Relaxed surfaces of Mo2Se13Bi3Al2Ga (P312)

Miller indices refer to the conventional cell with roughly a = 6.7 Å, c = 26.5 Å. A slab's termination, or an adsorbate's site, needn't be the most stable one. Unless it was free, the lattice is the bulk crystal's, which may come from another functional.

A (0001) slab (4 Al, 6 Bi, 2 Ga, 4 Mo and 26 Se atoms), relaxed in r2SCAN+rVV10:
42
Lattice="6.7931 0 0 -3.3966 5.883 0 0 0 38.5409" pbc="T T F"
Se 4.537 0.014 7.29
Se 1.14 1.947 7.29
Se 4.513 3.922 7.29
Al 0 0 8.326
Al 3.397 1.961 8.326
Ga 0 3.922 8.332
Se 0 0 10.616
Se 3.397 1.961 10.615
Se 0 3.922 10.64
Bi 2.263 0.003 12.577
Bi 5.659 1.958 12.577
Bi 2.268 3.922 12.577
Se 1.128 1.967 14.245
Se -2.257 3.922 14.245
Se 1.129 5.876 14.245
Se 1.702 0.975 17.646
Se 5.098 0.987 17.646
Se 0 3.922 17.635
Se 3.389 3.921 17.646
Mo 0 0 19.27
Mo -1.695 2.943 19.27
Mo 1.695 2.943 19.27
Mo 0 5.88 19.27
Se 1.695 0.987 20.895
Se 5.091 0.975 20.895
Se 0 3.922 20.905
Se 3.404 3.921 20.895
Se -1.128 1.967 24.295
Se 2.257 3.922 24.295
Se -1.129 5.876 24.295
Bi 4.53 0.003 25.964
Bi 1.134 1.958 25.964
Bi 4.526 3.922 25.964
Se 0 0 27.925
Se 3.397 1.961 27.926
Se 0 3.922 27.901
Al 0 0 30.215
Al 3.397 1.961 30.215
Ga 0 3.922 30.209
Se 2.256 0.014 31.251
Se 5.653 1.947 31.251
Se 2.28 3.922 31.251
